Relaxed structures from a DFT study of an adlayer of CH3C on Mo(321)

They can include metastable forms and reference structures, such as a clean host or a free molecule. Learned potentials proposed many of the starting structures, and made any amorphous part.

A slab (C10H15Mo66), relaxed in rev-vdW-DF2 with the first 30 atoms held:
91
Lattice="9.9571 0 0 -1.9914 11.1768 0 0 0 25" pbc="T T F"
Mo 0 0 6
Mo 7.966 1.863 6
Mo 5.974 3.726 6
Mo 3.983 5.588 6
Mo 1.991 7.451 6
Mo 0 9.314 6
Mo 2.987 0.532 6.841
Mo 0.996 2.395 6.841
Mo 8.961 4.258 6.841
Mo 6.97 6.121 6.841
Mo 4.978 7.983 6.841
Mo 2.987 9.846 6.841
Mo 5.974 1.065 7.683
Mo 3.983 2.927 7.683
Mo 1.991 4.79 7.683
Mo 0 6.653 7.683
Mo 7.966 8.516 7.683
Mo 5.974 10.379 7.683
Mo 8.961 1.597 8.525
Mo 6.97 3.46 8.525
Mo 4.978 5.322 8.525
Mo 2.987 7.185 8.525
Mo 0.996 9.048 8.525
Mo -0.996 10.911 8.525
Mo 3.983 0.266 9.366
Mo 1.991 2.129 9.366
Mo 0 3.992 9.366
Mo 7.966 5.854 9.366
Mo 5.974 7.717 9.366
Mo 3.983 9.58 9.366
Mo 6.984 0.797 10.187
Mo 4.988 2.649 10.237
Mo 3.001 4.52 10.185
Mo 1.004 6.384 10.237
Mo -0.98 8.249 10.191
Mo 6.977 10.109 10.22
Mo 0.031 1.291 11.081
Mo 7.997 3.184 11.062
Mo 6.011 5.015 11.058
Mo 4.021 6.917 11.061
Mo 2.023 8.751 11.072
Mo 0.042 10.634 11.055
Mo 3.027 1.863 11.906
Mo 1.002 3.682 11.917
Mo -0.983 5.584 11.914
Mo 7.001 7.422 11.917
Mo 5.025 9.311 11.879
Mo 3.006 11.13 11.937
Mo 2.08 5.999 12.749
Mo 8.065 9.763 12.743
Mo 8.002 0.536 12.79
Mo 6.088 2.29 12.765
Mo 4.029 4.284 12.782
Mo 0.038 8.013 12.816
Mo 4.974 6.734 13.447
Mo 0.935 0.976 13.548
Mo 8.917 3.001 13.532
Mo 0.969 10.452 13.541
Mo 6.916 4.74 13.588
Mo 2.971 8.397 13.587
Mo 1.817 3.39 14.242
Mo 3.988 1.826 14.302
Mo -0.028 5.533 14.314
Mo 7.837 7.198 14.251
Mo 5.987 9.162 14.299
Mo 3.836 10.829 14.264
C 5.312 3.534 14.403
C 1.337 7.218 14.402
C 7.289 10.962 14.408
C 0.012 3.684 15.293
C 2.029 11.149 15.285
C 5.801 4.033 15.74
H 6.659 4.82 15.66
H 2.777 8.343 15.697
C 1.892 7.597 15.754
C 7.104 10.771 15.89
H 6.263 10.008 16.173
H 5.027 4.591 16.292
H 2.317 6.737 16.296
H 8.716 0.5 16.389
H 6.233 3.239 16.372
H 1.158 8.125 16.381
H 8.005 10.406 16.41
H 8.527 2.646 16.566
C -0.504 3.251 16.645
H 0.575 10.31 16.688
C 1.528 10.872 16.686
H 3.322 0.642 17.223
H 0.234 2.644 17.198
H 9.199 4.124 17.274
H 2.254 10.299 17.29

A slab (C12H18Mo66), relaxed in rev-vdW-DF2 with the first 30 atoms held:
96
Lattice="9.9571 0 0 -1.9914 11.1768 0 0 0 25" pbc="T T F"
Mo 0 0 6
Mo 7.966 1.863 6
Mo 5.974 3.726 6
Mo 3.983 5.588 6
Mo 1.991 7.451 6
Mo 0 9.314 6
Mo 2.987 0.532 6.841
Mo 0.996 2.395 6.841
Mo 8.961 4.258 6.841
Mo 6.97 6.121 6.841
Mo 4.978 7.983 6.841
Mo 2.987 9.846 6.841
Mo 5.974 1.065 7.683
Mo 3.983 2.927 7.683
Mo 1.991 4.79 7.683
Mo 0 6.653 7.683
Mo 7.966 8.516 7.683
Mo 5.974 10.379 7.683
Mo 8.961 1.597 8.525
Mo 6.97 3.46 8.525
Mo 4.978 5.322 8.525
Mo 2.987 7.185 8.525
Mo 0.996 9.048 8.525
Mo -0.996 10.911 8.525
Mo 3.983 0.266 9.366
Mo 1.991 2.129 9.366
Mo 0 3.992 9.366
Mo 7.966 5.854 9.366
Mo 5.974 7.717 9.366
Mo 3.983 9.58 9.366
Mo 6.982 0.802 10.182
Mo 4.984 2.653 10.235
Mo 2.999 4.528 10.182
Mo 1.001 6.379 10.235
Mo -0.984 8.253 10.182
Mo 6.975 10.104 10.235
Mo 0.022 1.299 11.076
Mo 8.006 3.187 11.06
Mo 5.997 5.024 11.076
Mo 4.023 6.912 11.06
Mo 2.014 8.75 11.076
Mo 0.04 10.638 11.06
Mo 3.012 1.863 11.869
Mo 1.004 3.693 11.924
Mo -0.97 5.589 11.869
Mo 6.978 7.419 11.924
Mo 5.004 9.314 11.869
Mo 2.995 11.144 11.924
Mo 8.001 0.542 12.779
Mo 6.075 2.291 12.757
Mo 4.018 4.267 12.779
Mo 2.092 6.016 12.757
Mo 0.035 7.993 12.778
Mo 8.067 9.742 12.757
Mo 0.947 0.982 13.539
Mo 6.921 4.708 13.539
Mo 2.938 8.433 13.539
Mo 8.921 3.019 13.561
Mo 4.938 6.745 13.561
Mo 0.955 10.47 13.562
Mo 3.95 1.801 14.338
Mo 1.821 3.375 14.258
Mo -0.033 5.527 14.338
Mo 7.795 7.1 14.258
Mo 5.942 9.252 14.338
Mo 3.812 10.826 14.258
C 5.309 3.525 14.403
C 1.326 7.252 14.403
C 7.301 10.977 14.403
C 0.042 3.667 15.332
C 6.016 7.392 15.332
C 2.033 11.118 15.332
C 5.129 3.371 15.893
C 1.143 7.099 15.893
C 7.119 10.822 15.893
H 4.27 2.636 16.19
H 0.285 6.363 16.189
H 6.261 10.087 16.19
H 8.762 0.569 16.376
H 6.02 2.985 16.414
H 4.78 4.295 16.376
H 2.034 6.715 16.416
H 0.792 8.023 16.373
H 8.011 10.436 16.414
H 8.478 2.737 16.594
H 4.492 6.463 16.591
H 0.512 10.199 16.603
C -0.469 3.189 16.671
C 5.502 6.913 16.67
C 1.527 10.641 16.674
H 0.195 2.437 17.135
H 6.164 6.161 17.134
H 2.187 9.883 17.132
H 3.431 0.308 17.383
H -0.569 4.033 17.378
H 5.402 7.757 17.377

A slab (C12H18Mo66), relaxed in rev-vdW-DF2 with the first 30 atoms held:
96
Lattice="9.9571 0 0 -1.9914 11.1768 0 0 0 25" pbc="T T F"
Mo 0 0 6
Mo 7.966 1.863 6
Mo 5.974 3.726 6
Mo 3.983 5.588 6
Mo 1.991 7.451 6
Mo 0 9.314 6
Mo 2.987 0.532 6.841
Mo 0.996 2.395 6.841
Mo 8.961 4.258 6.841
Mo 6.97 6.121 6.841
Mo 4.978 7.983 6.841
Mo 2.987 9.846 6.841
Mo 5.974 1.065 7.683
Mo 3.983 2.927 7.683
Mo 1.991 4.79 7.683
Mo 0 6.653 7.683
Mo 7.966 8.516 7.683
Mo 5.974 10.379 7.683
Mo 8.961 1.597 8.525
Mo 6.97 3.46 8.525
Mo 4.978 5.322 8.525
Mo 2.987 7.185 8.525
Mo 0.996 9.048 8.525
Mo -0.996 10.911 8.525
Mo 3.983 0.266 9.366
Mo 1.991 2.129 9.366
Mo 0 3.992 9.366
Mo 7.966 5.854 9.366
Mo 5.974 7.717 9.366
Mo 3.983 9.58 9.366
Mo 6.982 0.8 10.19
Mo 4.983 2.653 10.233
Mo 2.998 4.522 10.186
Mo 1.001 6.375 10.232
Mo -0.982 8.254 10.176
Mo 6.978 10.11 10.236
Mo 0.022 1.302 11.073
Mo 8.008 3.187 11.062
Mo 5.997 5.019 11.077
Mo 4.018 6.909 11.056
Mo 2.019 8.749 11.074
Mo 0.037 10.64 11.057
Mo 3.002 1.854 11.883
Mo 1.006 3.69 11.934
Mo -0.971 5.59 11.866
Mo 6.975 7.409 11.912
Mo 5.015 9.315 11.895
Mo 3.001 11.146 11.925
Mo 8.075 9.728 12.739
Mo 8.02 0.555 12.804
Mo 6.078 2.292 12.763
Mo 4.013 4.266 12.787
Mo 2.089 6.022 12.756
Mo 0.041 7.997 12.768
Mo 6.915 4.708 13.543
Mo 4.923 6.723 13.534
Mo 2.932 8.434 13.535
Mo 0.976 0.971 13.576
Mo 8.927 3.034 13.564
Mo 0.978 10.463 13.563
Mo 7.784 7.111 14.245
Mo 3.836 10.831 14.25
Mo 3.96 1.792 14.341
Mo 1.814 3.407 14.273
Mo -0.036 5.55 14.326
Mo 5.958 9.255 14.305
C 5.308 3.518 14.406
C 1.328 7.264 14.406
C 7.32 10.949 14.386
C 0.039 3.709 15.344
C 5.988 7.391 15.29
C 2.046 11.117 15.338
C 9.853 0.145 15.744
H 0.765 0.907 15.697
C 5.131 3.366 15.897
C 1.125 7.123 15.895
H 4.268 2.635 16.194
H 0.245 6.413 16.181
H -1.666 10.46 16.282
H 9.105 0.652 16.372
H 6.022 2.977 16.416
H 4.787 4.292 16.38
H 2.002 6.723 16.432
H 0.791 8.059 16.365
H 4.437 6.438 16.499
C 5.402 6.973 16.618
H 8.498 2.827 16.671
C -0.477 3.338 16.717
H 0.616 10.206 16.722
C 1.632 10.648 16.714
H 2.32 9.888 17.126
H 6.079 6.311 17.185
H 5.185 7.855 17.249
H 0.212 2.674 17.268
H -0.633 4.241 17.334
H 3.596 0.315 17.427

A slab (C12H18Mo66), relaxed in rev-vdW-DF2 with the first 30 atoms held:
96
Lattice="9.9571 0 0 -1.9914 11.1768 0 0 0 25" pbc="T T F"
Mo 0 0 6
Mo 7.966 1.863 6
Mo 5.974 3.726 6
Mo 3.983 5.588 6
Mo 1.991 7.451 6
Mo 0 9.314 6
Mo 2.987 0.532 6.841
Mo 0.996 2.395 6.841
Mo 8.961 4.258 6.841
Mo 6.97 6.121 6.841
Mo 4.978 7.983 6.841
Mo 2.987 9.846 6.841
Mo 5.974 1.065 7.683
Mo 3.983 2.927 7.683
Mo 1.991 4.79 7.683
Mo 0 6.653 7.683
Mo 7.966 8.516 7.683
Mo 5.974 10.379 7.683
Mo 8.961 1.597 8.525
Mo 6.97 3.46 8.525
Mo 4.978 5.322 8.525
Mo 2.987 7.185 8.525
Mo 0.996 9.048 8.525
Mo -0.996 10.911 8.525
Mo 3.983 0.266 9.366
Mo 1.991 2.129 9.366
Mo 0 3.992 9.366
Mo 7.966 5.854 9.366
Mo 5.974 7.717 9.366
Mo 3.983 9.58 9.366
Mo 6.982 0.8 10.19
Mo 4.983 2.653 10.233
Mo 2.998 4.522 10.186
Mo 1.001 6.375 10.232
Mo -0.982 8.254 10.176
Mo 6.978 10.11 10.236
Mo 0.022 1.302 11.073
Mo 8.008 3.187 11.062
Mo 5.997 5.019 11.077
Mo 4.018 6.909 11.056
Mo 2.019 8.749 11.074
Mo 0.037 10.64 11.057
Mo 3.002 1.854 11.883
Mo 1.006 3.69 11.934
Mo -0.971 5.59 11.866
Mo 6.975 7.409 11.913
Mo 5.015 9.314 11.895
Mo 3.001 11.146 11.925
Mo 8.075 9.729 12.739
Mo 8.02 0.555 12.804
Mo 6.078 2.291 12.763
Mo 4.013 4.266 12.787
Mo 2.089 6.022 12.756
Mo 0.04 7.996 12.768
Mo 6.915 4.708 13.543
Mo 4.923 6.723 13.535
Mo 2.931 8.434 13.535
Mo 0.976 0.971 13.576
Mo 8.927 3.033 13.563
Mo 0.978 10.463 13.562
Mo 7.784 7.11 14.245
Mo 3.835 10.831 14.25
Mo 3.96 1.793 14.342
Mo 1.814 3.407 14.273
Mo -0.037 5.549 14.326
Mo 5.958 9.256 14.305
C 5.309 3.518 14.406
C 1.327 7.264 14.406
C 7.321 10.949 14.387
C 0.039 3.709 15.344
C 5.986 7.392 15.29
C 2.045 11.119 15.337
C 9.855 0.144 15.744
H 0.766 0.908 15.697
C 5.134 3.367 15.897
C 1.123 7.122 15.895
H 4.27 2.637 16.195
H 0.245 6.41 16.181
H -1.663 10.46 16.281
H 9.108 0.65 16.374
H 6.025 2.979 16.415
H 4.79 4.294 16.38
H 2 6.725 16.433
H 0.786 8.058 16.364
H 4.439 6.447 16.511
C 5.406 6.979 16.623
H 8.497 2.827 16.669
C -0.478 3.337 16.717
H 0.615 10.21 16.723
C 1.633 10.646 16.713
H 2.318 9.882 17.12
H 6.085 6.317 17.189
H 0.211 2.673 17.267
H -0.633 4.241 17.333
H 5.196 7.864 17.252
H 3.604 0.312 17.43

A slab (C12H18Mo66), relaxed in rev-vdW-DF2 with the first 30 atoms held:
96
Lattice="9.9571 0 0 -1.9914 11.1768 0 0 0 25" pbc="T T F"
Mo 0 0 6
Mo 7.966 1.863 6
Mo 5.974 3.726 6
Mo 3.983 5.588 6
Mo 1.991 7.451 6
Mo 0 9.314 6
Mo 2.987 0.532 6.841
Mo 0.996 2.395 6.841
Mo 8.961 4.258 6.841
Mo 6.97 6.121 6.841
Mo 4.978 7.983 6.841
Mo 2.987 9.846 6.841
Mo 5.974 1.065 7.683
Mo 3.983 2.927 7.683
Mo 1.991 4.79 7.683
Mo 0 6.653 7.683
Mo 7.966 8.516 7.683
Mo 5.974 10.379 7.683
Mo 8.961 1.597 8.525
Mo 6.97 3.46 8.525
Mo 4.978 5.322 8.525
Mo 2.987 7.185 8.525
Mo 0.996 9.048 8.525
Mo -0.996 10.911 8.525
Mo 3.983 0.266 9.366
Mo 1.991 2.129 9.366
Mo 0 3.992 9.366
Mo 7.966 5.854 9.366
Mo 5.974 7.717 9.366
Mo 3.983 9.58 9.366
Mo 6.985 0.801 10.185
Mo 4.985 2.659 10.235
Mo 2.998 4.52 10.193
Mo 1 6.376 10.23
Mo -0.982 8.249 10.18
Mo 6.978 10.107 10.234
Mo 0.028 1.301 11.073
Mo 8.004 3.188 11.06
Mo 5.995 5.022 11.072
Mo 4.02 6.91 11.057
Mo 2.019 8.744 11.076
Mo 0.032 10.637 11.054
Mo 3.012 1.856 11.91
Mo 1.01 3.692 11.935
Mo -0.982 5.582 11.879
Mo 6.978 7.406 11.922
Mo 5.013 9.316 11.892
Mo 2.998 11.137 11.913
Mo 6.084 2.279 12.746
Mo 8.074 9.732 12.738
Mo 8.023 0.558 12.796
Mo 4.03 4.281 12.808
Mo 2.091 6.022 12.761
Mo 0.038 7.997 12.777
Mo 4.929 6.735 13.537
Mo 2.927 8.433 13.541
Mo 0.962 10.444 13.537
Mo 0.968 0.97 13.576
Mo 8.947 3.028 13.564
Mo 6.944 4.699 13.577
Mo 3.822 10.841 14.237
Mo 3.973 1.802 14.315
Mo 1.833 3.409 14.267
Mo -0.026 5.543 14.331
Mo 7.779 7.14 14.258
Mo 5.951 9.276 14.297
C 5.323 3.5 14.39
C 1.33 7.253 14.41
C 7.317 10.952 14.388
C 5.98 7.43 15.299
C 2.017 11.118 15.296
C 0.05 3.708 15.35
C 9.844 0.151 15.747
H 0.757 0.912 15.702
C 5.863 3.883 15.746
H 6.729 4.649 15.696
C 1.135 7.111 15.9
H 0.252 6.406 16.188
H 6.295 3.027 16.291
H -1.68 10.467 16.29
H 9.094 0.662 16.369
H 5.114 4.394 16.371
H 2.013 6.707 16.43
H 0.808 8.048 16.374
H 4.471 6.566 16.629
H 0.588 10.141 16.638
C -0.395 3.341 16.749
C 5.426 7.126 16.673
C 1.529 10.725 16.672
H 8.592 2.81 16.76
H 5.21 8.061 17.222
H 2.271 10.116 17.218
H 3.307 0.442 17.288
H 0.333 2.694 17.271
H 6.128 6.537 17.289
H -0.532 4.246 17.368

A slab (C16H24Mo66), relaxed in rev-vdW-DF2 with the first 30 atoms held:
106
Lattice="9.9571 0 0 -1.9914 11.1768 0 0 0 25" pbc="T T F"
Mo 0 0 6
Mo 7.966 1.863 6
Mo 5.974 3.726 6
Mo 3.983 5.588 6
Mo 1.991 7.451 6
Mo 0 9.314 6
Mo 2.987 0.532 6.841
Mo 0.996 2.395 6.841
Mo 8.961 4.258 6.841
Mo 6.97 6.121 6.841
Mo 4.978 7.983 6.841
Mo 2.987 9.846 6.841
Mo 5.974 1.065 7.683
Mo 3.983 2.927 7.683
Mo 1.991 4.79 7.683
Mo 0 6.653 7.683
Mo 7.966 8.516 7.683
Mo 5.974 10.379 7.683
Mo 8.961 1.597 8.525
Mo 6.97 3.46 8.525
Mo 4.978 5.322 8.525
Mo 2.987 7.185 8.525
Mo 0.996 9.048 8.525
Mo -0.996 10.911 8.525
Mo 3.983 0.266 9.366
Mo 1.991 2.129 9.366
Mo 0 3.992 9.366
Mo 7.966 5.854 9.366
Mo 5.974 7.717 9.366
Mo 3.983 9.58 9.366
Mo 6.971 0.777 10.173
Mo 4.975 2.653 10.219
Mo 2.998 4.526 10.213
Mo 0.997 6.365 10.172
Mo -0.999 8.242 10.219
Mo 6.981 10.114 10.213
Mo 7.98 3.19 11.012
Mo 2.006 8.779 11.012
Mo 0.033 1.298 11.088
Mo 6.004 5.043 11.082
Mo 4.016 6.887 11.088
Mo 0.03 10.631 11.082
Mo 2.993 1.856 11.924
Mo 1.038 3.707 11.872
Mo 8.954 5.573 11.916
Mo 6.976 7.444 11.924
Mo 5.02 9.296 11.872
Mo 2.98 11.161 11.917
Mo 7.975 0.501 12.732
Mo 6.093 2.275 12.72
Mo 2.001 6.09 12.731
Mo 0.12 7.864 12.719
Mo 4.135 4.268 12.824
Mo 8.118 9.856 12.824
Mo 8.918 2.91 13.495
Mo 2.945 8.498 13.497
Mo 0.871 1.13 13.642
Mo 6.907 4.779 13.635
Mo 4.854 6.718 13.642
Mo 0.933 10.367 13.635
Mo 3.988 1.768 14.322
Mo 1.961 3.581 14.303
Mo -0.278 5.155 14.281
Mo 7.974 7.357 14.322
Mo 5.945 9.169 14.303
Mo 3.706 10.743 14.282
C 5.438 3.377 14.418
C 3.166 5.414 14.394
C -0.534 8.965 14.418
C 7.15 11.002 14.395
C 0.251 2.859 15.198
C 4.237 8.446 15.198
C 3.916 0.032 15.41
C 7.9 5.62 15.409
C 5.292 3.202 15.909
C 2.793 5.373 15.854
C -0.678 8.789 15.909
C 6.78 10.957 15.855
H 8.124 0.622 16.145
H 2.148 6.217 16.141
H 4.359 2.59 16.222
H 2.17 4.443 16.158
H 8.347 8.174 16.222
H 6.16 10.024 16.159
H 6.151 2.678 16.359
H 5.137 4.152 16.441
H 0.182 8.266 16.358
H -0.835 9.737 16.442
H 3.643 5.322 16.553
H 7.632 10.908 16.552
C -0.102 2.675 16.659
C 3.891 8.259 16.661
H 8.777 2.509 16.832
H 2.814 8.09 16.838
C 7.617 5.406 16.877
C 1.637 10.992 16.877
H 0.438 1.818 17.099
H 4.435 7.401 17.096
H 2.653 0.248 17.17
H 7.597 4.343 17.169
H 6.646 5.845 17.172
H 1.624 9.929 17.168
H 0.174 3.565 17.255
H 4.17 9.147 17.257
H 4.394 0.308 17.508
H 8.387 5.894 17.506

A slab (C16H24Mo66), relaxed in rev-vdW-DF2 with the first 30 atoms held:
106
Lattice="9.9571 0 0 -1.9914 11.1768 0 0 0 25" pbc="T T F"
Mo 0 0 6
Mo 7.966 1.863 6
Mo 5.974 3.726 6
Mo 3.983 5.588 6
Mo 1.991 7.451 6
Mo 0 9.314 6
Mo 2.987 0.532 6.841
Mo 0.996 2.395 6.841
Mo 8.961 4.258 6.841
Mo 6.97 6.121 6.841
Mo 4.978 7.983 6.841
Mo 2.987 9.846 6.841
Mo 5.974 1.065 7.683
Mo 3.983 2.927 7.683
Mo 1.991 4.79 7.683
Mo 0 6.653 7.683
Mo 7.966 8.516 7.683
Mo 5.974 10.379 7.683
Mo 8.961 1.597 8.525
Mo 6.97 3.46 8.525
Mo 4.978 5.322 8.525
Mo 2.987 7.185 8.525
Mo 0.996 9.048 8.525
Mo -0.996 10.911 8.525
Mo 3.983 0.266 9.366
Mo 1.991 2.129 9.366
Mo 0 3.992 9.366
Mo 7.966 5.854 9.366
Mo 5.974 7.717 9.366
Mo 3.983 9.58 9.366
Mo 6.975 0.805 10.227
Mo 4.985 2.652 10.201
Mo 2.987 4.518 10.165
Mo 0.997 6.392 10.231
Mo -0.994 8.256 10.217
Mo 6.985 10.085 10.184
Mo 6.019 5.025 11.021
Mo 0.037 1.298 11.081
Mo 7.986 3.182 11.054
Mo 4.028 6.935 11.055
Mo 2.011 8.758 11.058
Mo 0.023 10.611 11.054
Mo 3.013 1.845 11.87
Mo 1.009 3.714 11.861
Mo -0.971 5.569 11.92
Mo 7 7.447 11.906
Mo 4.988 9.322 11.888
Mo 2.963 11.15 11.917
Mo 8.045 0.404 12.692
Mo 4.06 4.296 12.674
Mo 2.11 6.031 12.733
Mo 0.073 7.938 12.812
Mo 6.09 2.384 12.87
Mo 8.048 9.82 12.889
Mo 5.051 6.659 13.438
Mo 1.008 1.091 13.525
Mo 8.864 2.779 13.624
Mo 6.993 4.799 13.631
Mo 2.907 8.431 13.627
Mo 1.037 10.498 13.582
Mo 1.876 3.437 14.164
Mo 3.971 1.901 14.336
C 7.351 1.408 14.441
C 5.24 3.732 14.406
Mo -0.019 5.277 14.362
C 1.3 7.08 14.432
Mo 7.936 7.238 14.364
Mo 5.755 9.023 14.361
Mo 3.864 11.015 14.371
C 7.726 9.272 14.895
C 0.222 2.871 15.241
C 3.915 9.105 15.313
C 3.9 0.123 15.358
C 8.041 5.397 15.386
C 7.278 1.201 15.934
C 4.846 3.678 15.859
C 1.294 6.821 15.92
H 4 2.899 16.111
H 4.366 4.618 16.186
H 0.608 5.953 16.247
C -1.49 9.017 16.167
H -0.501 9.498 16.195
H 6.415 0.521 16.275
H 8.187 0.728 16.331
H 2.286 6.519 16.291
H -1.275 7.9 16.308
H 7.08 2.134 16.484
H 0.922 7.671 16.515
H 5.596 8.402 16.524
H 5.653 3.425 16.562
C 4.481 8.631 16.62
C 0.256 2.479 16.703
H 0.315 1.381 16.817
C 1.622 10.898 16.783
C 7.783 5.169 16.855
H 1.679 9.805 16.936
H 4.051 7.678 16.973
H 2.616 0.064 17.112
H 7.734 4.097 17.115
H 7.896 9.277 17.078
H 1.139 2.897 17.223
H 6.823 5.618 17.172
H 9.324 2.816 17.261
H 4.416 9.382 17.427
H 4.348 0.171 17.481
H 8.573 5.606 17.497

A slab (C16H24Mo66), relaxed in rev-vdW-DF2 with the first 30 atoms held:
106
Lattice="9.9571 0 0 -1.9914 11.1768 0 0 0 25" pbc="T T F"
Mo 0 0 6
Mo 7.966 1.863 6
Mo 5.974 3.726 6
Mo 3.983 5.588 6
Mo 1.991 7.451 6
Mo 0 9.314 6
Mo 2.987 0.532 6.841
Mo 0.996 2.395 6.841
Mo 8.961 4.258 6.841
Mo 6.97 6.121 6.841
Mo 4.978 7.983 6.841
Mo 2.987 9.846 6.841
Mo 5.974 1.065 7.683
Mo 3.983 2.927 7.683
Mo 1.991 4.79 7.683
Mo 0 6.653 7.683
Mo 7.966 8.516 7.683
Mo 5.974 10.379 7.683
Mo 8.961 1.597 8.525
Mo 6.97 3.46 8.525
Mo 4.978 5.322 8.525
Mo 2.987 7.185 8.525
Mo 0.996 9.048 8.525
Mo -0.996 10.911 8.525
Mo 3.983 0.266 9.366
Mo 1.991 2.129 9.366
Mo 0 3.992 9.366
Mo 7.966 5.854 9.366
Mo 5.974 7.717 9.366
Mo 3.983 9.58 9.366
Mo 6.968 0.775 10.155
Mo 4.977 2.657 10.21
Mo 2.988 4.523 10.222
Mo 1.003 6.363 10.181
Mo -0.996 8.243 10.226
Mo 6.988 10.118 10.213
Mo 7.983 3.189 11.001
Mo 2.013 8.777 11.027
Mo 0.023 1.307 11.06
Mo 5.991 5.051 11.075
Mo 4.008 6.881 11.101
Mo 0.031 10.638 11.116
Mo 3.001 1.865 11.929
Mo 1.031 3.699 11.898
Mo 8.95 5.571 11.912
Mo 6.965 7.441 11.918
Mo 5.014 9.292 11.864
Mo 2.998 11.171 11.896
Mo 8.002 0.518 12.731
Mo 6.133 2.305 12.679
Mo 0.115 7.86 12.72
Mo 4.131 4.227 12.839
Mo 2.001 6.089 12.766
Mo 8.102 9.868 12.834
Mo 8.935 2.907 13.496
Mo 2.93 8.566 13.52
Mo 6.908 4.782 13.628
Mo 4.82 6.719 13.646
Mo 0.917 10.361 13.62
Mo 0.927 1.106 13.761
Mo 3.797 10.844 14.212
Mo 4.014 1.648 14.288
Mo -0.294 5.173 14.288
Mo 7.953 7.364 14.309
Mo 5.937 9.167 14.305
C 5.427 3.338 14.387
Mo 1.915 3.59 14.354
C 3.183 5.37 14.411
C -0.546 8.958 14.407
C 7.128 11.009 14.428
C 2.414 0.777 15.247
C 4.253 8.397 15.191
C 0.128 3.027 15.252
C 7.83 5.629 15.398
C 5.332 3.154 15.88
C 2.828 5.346 15.876
C -0.691 8.768 15.896
C 6.735 10.953 15.883
H 8.093 0.627 16.18
H 4.465 2.475 16.21
H 2.186 4.432 16.198
H 2.205 6.203 16.167
H 8.358 8.12 16.207
H 6.096 10.028 16.166
H 6.238 2.69 16.301
H 0.186 8.277 16.349
H 5.129 4.088 16.422
H -0.892 9.703 16.427
H 3.689 5.283 16.561
C 3.792 8.323 16.634
H 7.574 10.878 16.593
C -0.276 2.847 16.698
H 2.695 8.226 16.733
C 2.378 0.595 16.752
H 8.598 2.668 16.814
C 7.513 5.481 16.869
H 6.551 5.964 17.121
H 1.07 10.964 17.065
H 1.381 0.346 17.159
H 0.247 2.007 17.178
H 7.449 4.433 17.205
H 4.248 7.468 17.164
H 4.074 9.233 17.196
H 2.699 1.509 17.284
H -0.044 3.749 17.293
H 8.286 5.966 17.496

A slab (C16H24Mo66), relaxed in rev-vdW-DF2 with the first 30 atoms held:
106
Lattice="9.9571 0 0 -1.9914 11.1768 0 0 0 25" pbc="T T F"
Mo 0 0 6
Mo 7.966 1.863 6
Mo 5.974 3.726 6
Mo 3.983 5.588 6
Mo 1.991 7.451 6
Mo 0 9.314 6
Mo 2.987 0.532 6.841
Mo 0.996 2.395 6.841
Mo 8.961 4.258 6.841
Mo 6.97 6.121 6.841
Mo 4.978 7.983 6.841
Mo 2.987 9.846 6.841
Mo 5.974 1.065 7.683
Mo 3.983 2.927 7.683
Mo 1.991 4.79 7.683
Mo 0 6.653 7.683
Mo 7.966 8.516 7.683
Mo 5.974 10.379 7.683
Mo 8.961 1.597 8.525
Mo 6.97 3.46 8.525
Mo 4.978 5.322 8.525
Mo 2.987 7.185 8.525
Mo 0.996 9.048 8.525
Mo -0.996 10.911 8.525
Mo 3.983 0.266 9.366
Mo 1.991 2.129 9.366
Mo 0 3.992 9.366
Mo 7.966 5.854 9.366
Mo 5.974 7.717 9.366
Mo 3.983 9.58 9.366
Mo 6.984 0.779 10.2
Mo 4.992 2.671 10.218
Mo 2.99 4.519 10.209
Mo 1.009 6.367 10.2
Mo -0.983 8.259 10.218
Mo 6.973 10.107 10.209
Mo 0.041 1.302 11.029
Mo 6.001 5.033 11.046
Mo 4.024 6.89 11.029
Mo 0.027 10.622 11.045
Mo 8.001 3.174 11.065
Mo 2.026 8.763 11.065
Mo 4.99 0.016 11.88
Mo 2.978 1.821 11.901
Mo 1.012 3.724 11.917
Mo -0.984 5.605 11.88
Mo 6.961 7.409 11.901
Mo 4.995 9.312 11.917
Mo 6.049 2.311 12.735
Mo 0.074 7.9 12.736
Mo 8.049 0.554 12.84
Mo 4.049 4.248 12.761
Mo 2.075 6.142 12.84
Mo 8.031 9.837 12.761
Mo 9.014 2.892 13.443
Mo 3.039 8.479 13.443
Mo 1.051 1.106 13.569
Mo 6.891 4.668 13.618
Mo 5.034 6.694 13.569
Mo 0.916 10.256 13.618
Mo 3.937 1.677 14.339
Mo 1.932 3.655 14.321
Mo -0.21 5.318 14.325
Mo 7.92 7.266 14.34
Mo 5.915 9.244 14.321
Mo 3.772 10.906 14.325
C 5.272 3.417 14.443
C -0.702 9.005 14.443
C 7.729 0.019 14.942
C 1.756 5.607 14.941
C 2.011 1.873 15.313
C 7.908 5.262 15.292
C 5.994 7.462 15.313
C 1.934 10.85 15.292
C 5.136 3.232 15.937
C -0.84 8.822 15.937
H 8.292 1.743 16.142
H 2.326 7.331 16.139
C 8.265 0.636 16.208
H 4.442 2.365 16.244
C 2.295 6.223 16.206
H 8.425 7.954 16.244
H 9.299 0.313 16.422
H 6.092 2.979 16.421
H 4.682 4.104 16.435
H 3.328 5.897 16.419
H 0.116 8.569 16.422
H -1.295 9.694 16.435
H -0.465 4.785 16.728
C 8.371 4.879 16.674
H 3.518 10.377 16.729
C 2.398 10.469 16.674
C 1.737 1.543 16.759
C 5.721 7.133 16.76
H 1.715 0.453 16.94
H 5.698 6.043 16.942
H 7.986 3.898 17.007
H 2.012 9.489 17.008
H 7.651 0.379 17.094
H 0.773 1.961 17.098
H 1.681 5.969 17.093
H 4.757 7.551 17.099
H 4.126 0.052 17.431
H 2.517 1.956 17.428
H 8.109 5.638 17.432
H 6.501 7.546 17.427
